Relaxed structures: I4/mmm CaO2(001) on F-43m CuCl(100)

5 cells of CaO2(001) on 4 of CuCl(100), with [2-10] along [01-1]; the film is strained by +3.0% and +3.0% in the plane and −2.5% along its normal. The learned potential PET-MAD placed the film on the substrate, for up to three pairs of terminations. DFT then relaxed up to 6 Å on each side of the interface, with the rest of the substrate held and the rest of the film rigid, and the same atoms of each slab alone.

The interface (30 Ca, 36 Cl, 36 Cu and 60 O atoms), relaxed in r2SCAN+rVV10:
162
Lattice="0 7.5365 0 -7.5365 0 0 0 0 56" pbc="T T F"
Cl -3.346 1.889 7.262
Cl -7.114 5.657 7.262
Cu -5.462 1.902 7.474
Cl -0.04 1.899 7.508
Cl -3.808 5.667 7.508
Cu -1.694 5.67 7.474
Cu -3.976 0.204 8.683
Cu -3.942 3.607 8.669
Cu -0.208 3.972 8.683
Cu -0.174 7.375 8.669
Cl -1.944 0.017 10.116
Cl -5.712 3.785 10.116
Cl -1.949 3.753 10.134
Cl -5.717 7.522 10.134
Cu -5.639 1.898 11.411
Cu -1.87 5.666 11.411
Cu -1.869 1.872 11.452
Cu -5.637 5.64 11.452
Cl -3.768 1.884 12.769
Cl 0 1.884 12.769
Cl -3.768 5.652 12.769
Cl 0 5.652 12.769
Cu -3.768 0 14.101
Cu 0 0 14.101
Cu -3.768 3.768 14.101
Cu 0 3.768 14.101
Cl -5.652 0 15.434
Cl -1.884 0 15.434
Cl -5.652 3.768 15.434
Cl -1.884 3.768 15.434
Cu -5.652 1.884 16.766
Cu -1.884 1.884 16.766
Cu -5.652 5.652 16.766
Cu -1.884 5.652 16.766
Cl -3.768 1.884 18.098
Cl 0 1.884 18.098
Cl -3.768 5.652 18.098
Cl 0 5.652 18.098
Cu -3.768 0 19.431
Cu 0 0 19.431
Cu -3.768 3.768 19.431
Cu 0 3.768 19.431
Cl -5.652 0 20.763
Cl -1.884 0 20.763
Cl -5.652 3.768 20.763
Cl -1.884 3.768 20.763
Cu -5.652 1.884 22.095
Cu -1.884 1.884 22.095
Cu -5.652 5.652 22.095
Cu -1.884 5.652 22.095
Cl -3.768 1.884 23.427
Cl 0 1.884 23.427
Cl -3.768 5.652 23.427
Cl 0 5.652 23.427
Cu -3.696 0.045 24.753
Cu -3.685 3.793 24.761
Cu -0.146 3.806 24.768
Cu -7.354 0.163 24.901
Cl -5.672 3.654 26.012
Cl -5.527 7.088 26.07
Cl -1.819 7.476 26.065
Cl -1.917 3.754 26.195
Cu -5.986 1.565 26.874
Cu -1.786 5.693 27.6
Cu -2.117 1.696 27.662
Cu -5.75 5.162 27.719
Cl -0.056 1.985 28.521
Cl -4.146 1.655 28.564
Cl -3.689 5.271 28.82
Cl -7.415 6.237 28.866
Cu -0.196 4.086 29.055
Cu -3.047 7.467 29.351
O -1.146 3.933 30.924
O -2.007 7.131 30.995
O -6.864 1.259 31.236
O -3.909 2.485 31.347
O -5.291 5.682 31.285
Ca -3.043 4.985 31.743
Ca -1.597 1.918 31.939
Ca -7.51 6.524 31.907
Ca -4.737 0.406 32.017
Ca -5.997 3.432 32.041
O -0.676 4.309 32.332
O -2.537 7.278 32.425
O -6.855 1.21 32.73
O -3.749 3.03 32.734
O -5.476 5.801 32.759
O -4.574 0.659 34.369
O -1.657 2.132 34.365
O -6.26 3.659 34.386
O -3.089 5.184 34.363
O -0.233 6.636 34.368
Ca -6.836 1.176 35.103
Ca -3.8 2.71 35.097
Ca -0.857 4.247 35.062
Ca -5.298 5.668 35.11
Ca -2.334 7.25 35.105
O -4.502 0.28 35.802
O -1.488 1.787 35.802
O -6.01 3.295 35.802
O -2.995 4.802 35.802
O -7.517 6.309 35.802
O -6.761 1.032 37.539
O -3.747 2.54 37.539
O -0.732 4.047 37.539
O -5.254 5.554 37.539
O -2.24 7.062 37.539
Ca -4.5 0.279 38.287
Ca -1.486 1.786 38.287
Ca -6.008 3.293 38.287
Ca -2.993 4.801 38.287
Ca -7.515 6.308 38.287
O -6.763 1.034 39.035
O -3.749 2.541 39.035
O -0.734 4.048 39.035
O -5.256 5.556 39.035
O -2.241 7.063 39.035
O -4.5 0.279 40.772
O -1.486 1.786 40.772
O -6.008 3.293 40.772
O -2.993 4.801 40.772
O -7.515 6.308 40.772
Ca -6.761 1.032 41.52
Ca -3.747 2.54 41.52
Ca -0.732 4.047 41.52
Ca -5.254 5.554 41.52
Ca -2.24 7.062 41.52
O -4.502 0.28 42.268
O -1.488 1.787 42.268
O -6.01 3.295 42.268
O -2.995 4.802 42.268
O -7.517 6.309 42.268
O -6.761 1.032 44.005
O -3.747 2.54 44.005
O -0.732 4.047 44.005
O -5.254 5.554 44.005
O -2.24 7.062 44.005
Ca -4.679 0.286 44.709
Ca -1.665 1.794 44.709
Ca -6.187 3.301 44.709
Ca -3.172 4.808 44.709
Ca -0.157 6.315 44.709
O -7.141 1.06 45.446
O -4.126 2.567 45.446
O -1.112 4.074 45.446
O -5.634 5.582 45.446
O -2.619 7.089 45.446
O -4.601 0.334 47.202
O -1.586 1.841 47.202
O -6.108 3.349 47.202
O -3.093 4.856 47.202
O -0.079 6.363 47.202
Ca -6.946 1.028 47.872
Ca -3.932 2.535 47.872
Ca -0.917 4.043 47.872
Ca -5.439 5.55 47.872
Ca -2.424 7.057 47.872
O -4.811 0.208 48.684
O -1.796 1.715 48.684
O -6.318 3.223 48.684
O -3.304 4.73 48.684
O -0.289 6.237 48.684

The strained slab of I4/mmm CaO2(001) alone (30 Ca and 60 O atoms), relaxed in r2SCAN+rVV10:
90
Lattice="0 7.5365 0 -7.5365 0 0 0 0 30.72" pbc="T T F"
O -7.029 0.857 6.593
O -4.136 2.495 6.623
O -1.009 3.83 6.614
O -5.598 5.461 6.588
O -2.562 6.962 6.609
Ca -4.685 0.231 7.4
Ca -1.624 1.665 7.418
Ca -6.222 3.269 7.397
Ca -3.147 4.707 7.416
Ca -0.136 6.255 7.433
O -6.893 1.042 8.076
O -3.762 2.415 8.073
O -0.866 4.079 8.086
O -5.334 5.49 8.066
O -2.321 6.979 8.089
O -4.866 0.111 9.835
O -1.851 1.638 9.836
O -6.347 3.11 9.832
O -3.372 4.649 9.837
O -0.33 6.133 9.837
Ca -3.944 2.472 10.512
Ca -0.915 3.961 10.531
Ca -5.441 5.486 10.541
Ca -2.426 6.99 10.526
Ca -6.934 0.959 10.562
O -4.5 0.3 11.264
O -1.485 1.807 11.264
O -6.007 3.315 11.264
O -2.993 4.822 11.264
O -7.514 6.329 11.264
O -6.759 1.052 13.002
O -3.744 2.559 13.002
O -0.73 4.067 13.002
O -5.252 5.574 13.002
O -2.237 7.081 13.002
Ca -4.498 0.299 13.749
Ca -1.483 1.806 13.749
Ca -6.005 3.313 13.749
Ca -2.991 4.821 13.749
Ca -7.513 6.328 13.749
O -6.761 1.054 14.497
O -3.746 2.561 14.497
O -0.732 4.068 14.497
O -5.254 5.576 14.497
O -2.239 7.083 14.497
O -4.498 0.299 16.235
O -1.483 1.806 16.235
O -6.005 3.313 16.235
O -2.991 4.82 16.235
O -7.513 6.328 16.235
Ca -6.759 1.052 16.982
Ca -3.744 2.559 16.982
Ca -0.73 4.067 16.982
Ca -5.252 5.574 16.982
Ca -2.237 7.082 16.982
O -4.5 0.3 17.73
O -1.485 1.807 17.73
O -6.007 3.315 17.73
O -2.993 4.822 17.73
O -7.514 6.329 17.73
O -6.759 1.052 19.468
O -3.744 2.559 19.468
O -0.73 4.067 19.468
O -5.252 5.574 19.468
O -2.237 7.081 19.468
Ca -4.677 0.306 20.171
Ca -1.662 1.813 20.171
Ca -6.184 3.321 20.171
Ca -3.17 4.828 20.171
Ca -0.155 6.335 20.171
O -7.138 1.079 20.908
O -4.124 2.587 20.908
O -1.109 4.094 20.908
O -5.631 5.601 20.908
O -2.617 7.109 20.908
O -4.598 0.354 22.664
O -1.584 1.861 22.664
O -6.106 3.369 22.664
O -3.091 4.876 22.664
O -0.076 6.383 22.664
Ca -6.944 1.048 23.334
Ca -3.929 2.555 23.334
Ca -0.915 4.063 23.334
Ca -5.436 5.57 23.334
Ca -2.422 7.077 23.334
O -4.809 0.228 24.146
O -1.794 1.735 24.146
O -6.316 3.242 24.146
O -3.301 4.75 24.146
O -0.287 6.257 24.146

The interface (30 Ca, 36 Cl, 36 Cu and 60 O atoms), relaxed in r2SCAN+rVV10:
162
Lattice="0 7.5365 0 -7.5365 0 0 0 0 57.6" pbc="T T F"
Cl -0.596 1.895 6.703
Cl -4.364 5.663 6.703
Cu -0.148 0.659 8.447
Cu -3.917 4.428 8.447
Cu -0.17 3.131 8.459
Cu -3.939 6.899 8.459
Cl -5.814 0.176 9.568
Cl -5.812 3.617 9.553
Cl -2.046 3.944 9.568
Cl -2.043 7.385 9.553
Cu -1.687 1.894 10.391
Cu -5.455 5.662 10.391
Cu -5.618 1.921 11.221
Cu -1.85 5.689 11.221
Cl -3.609 1.884 12.14
Cl -7.377 5.652 12.14
Cl -0.129 1.885 12.154
Cl -3.897 5.653 12.154
Cu -3.768 0 13.456
Cu 0 0 13.456
Cu -3.768 3.768 13.456
Cu 0 3.768 13.456
Cl -5.652 0 14.788
Cl -1.884 0 14.788
Cl -5.652 3.768 14.788
Cl -1.884 3.768 14.788
Cu -5.652 1.884 16.12
Cu -1.884 1.884 16.12
Cu -5.652 5.652 16.12
Cu -1.884 5.652 16.12
Cl -3.768 1.884 17.453
Cl 0 1.884 17.453
Cl -3.768 5.652 17.453
Cl 0 5.652 17.453
Cu -3.768 0 18.785
Cu 0 0 18.785
Cu -3.768 3.768 18.785
Cu 0 3.768 18.785
Cl -5.652 0 20.117
Cl -1.884 0 20.117
Cl -5.652 3.768 20.117
Cl -1.884 3.768 20.117
Cu -5.652 1.884 21.45
Cu -1.884 1.884 21.45
Cu -5.652 5.652 21.45
Cu -1.884 5.652 21.45
Cl -3.768 1.884 22.782
Cl 0 1.884 22.782
Cl -3.768 5.652 22.782
Cl 0 5.652 22.782
Cu -3.768 0 24.114
Cu 0 0 24.114
Cu -3.768 3.768 24.114
Cu 0 3.768 24.114
Cl -5.642 0.065 25.435
Cl -5.65 3.617 25.434
Cl -1.895 3.862 25.433
Cl -1.888 7.335 25.431
Cu -2.189 1.795 26.338
Cu -5.379 5.57 26.468
Cu -5.651 1.713 27.146
Cu -1.896 5.47 27.181
Cl -0.248 2.007 27.823
Cl -7.311 5.787 27.918
Cl -3.667 2.179 28.098
Cl -3.865 5.95 28.18
Cu -7.036 0.401 29.077
Cu -0.525 4.093 29.057
Cu -4.649 0.811 29.439
Cu -2.904 4.493 29.446
Cl -1.646 3.385 30.797
Cl -5.92 7.342 30.851
O -1.428 1.371 33.292
O -5.984 2.9 33.3
O -4.347 7.458 33.334
O -2.86 4.422 33.353
O -7.335 6.006 33.357
Ca -6.582 0.576 34.048
Ca -0.653 3.497 34.092
Ca -3.588 2.009 34.176
Ca -5.148 5.023 34.166
Ca -2.087 6.545 34.157
O -1.295 1.216 34.778
O -5.802 2.726 34.778
O -2.921 4.209 34.833
O -7.468 5.605 34.792
O -4.368 7.214 34.812
O -6.751 0.682 36.546
O -3.73 2.21 36.558
O -0.693 3.713 36.551
O -5.234 5.235 36.559
O -2.212 6.748 36.558
Ca -5.899 2.793 37.246
Ca -7.391 5.822 37.23
Ca -1.355 1.282 37.276
Ca -2.86 4.295 37.263
Ca -4.375 7.312 37.264
O -6.535 0.345 37.982
O -3.521 1.853 37.982
O -0.506 3.36 37.982
O -5.028 4.867 37.982
O -2.013 6.375 37.982
O -1.258 1.098 39.719
O -5.78 2.605 39.719
O -2.765 4.112 39.719
O -7.287 5.62 39.719
O -4.272 7.127 39.719
Ca -6.533 0.344 40.467
Ca -3.519 1.851 40.467
Ca -0.504 3.359 40.467
Ca -5.026 4.866 40.467
Ca -2.011 6.373 40.467
O -1.26 1.099 41.215
O -5.782 2.606 41.215
O -2.767 4.114 41.215
O -7.289 5.621 41.215
O -4.274 7.128 41.215
O -6.533 0.344 42.952
O -3.519 1.851 42.952
O -0.504 3.359 42.952
O -5.026 4.866 42.952
O -2.011 6.373 42.952
Ca -1.258 1.098 43.7
Ca -5.78 2.605 43.7
Ca -2.765 4.112 43.7
Ca -7.287 5.62 43.7
Ca -4.272 7.127 43.7
O -6.535 0.345 44.448
O -3.521 1.853 44.448
O -0.506 3.36 44.448
O -5.028 4.867 44.448
O -2.013 6.375 44.448
O -1.258 1.098 46.185
O -5.78 2.605 46.185
O -2.765 4.112 46.185
O -7.287 5.62 46.185
O -4.272 7.127 46.185
Ca -6.712 0.351 46.889
Ca -3.698 1.859 46.889
Ca -0.683 3.366 46.889
Ca -5.205 4.873 46.889
Ca -2.19 6.381 46.889
O -1.637 1.125 47.626
O -6.159 2.632 47.626
O -3.145 4.14 47.626
O -0.13 5.647 47.626
O -4.652 7.154 47.626
O -6.634 0.399 49.381
O -3.619 1.907 49.381
O -0.604 3.414 49.381
O -5.126 4.921 49.381
O -2.112 6.429 49.381
Ca -1.443 1.093 50.052
Ca -5.965 2.601 50.052
Ca -2.95 4.108 50.052
Ca -7.472 5.615 50.052
Ca -4.457 7.123 50.052
O -6.844 0.273 50.864
O -3.829 1.78 50.864
O -0.815 3.288 50.864
O -5.337 4.795 50.864
O -2.322 6.302 50.864
